Relaxed crystal structures

FeAsO4 (P2/c), relaxed in r2SCAN+U:
{"group": "P2/c", "cell": {"a": 4.476, "b": 5.391, "c": 4.824, "beta": 93.04}, "sites": [["Fe", "2f", 0.5, 0.6608, 0.25], ["As", "2e", 0, 0.1546, 0.25], ["O", "4g", 0.2175, 0.8947, 0.4382], ["O", "4g", 0.2541, 0.3725, 0.4021]]}

FeWO3N (P-1), relaxed in r2SCAN+U:
{"group": "P-1", "cell": {"a": 4.608, "b": 5.586, "c": 5.052, "alpha": 89.56, "beta": 91.49, "gamma": 87.94}, "sites": [["Fe", "2i", 0.4992, 0.6653, 0.2479], ["W", "2i", 1.032, 0.1642, 0.2311], ["O", "2i", 0.222, 0.8868, 0.4222], ["N", "2i", 0.7763, 0.8816, 0.0739], ["O", "2i", 0.263, 0.3789, 0.41], ["O", "2i", 0.7315, 0.3757, 0.096]]}
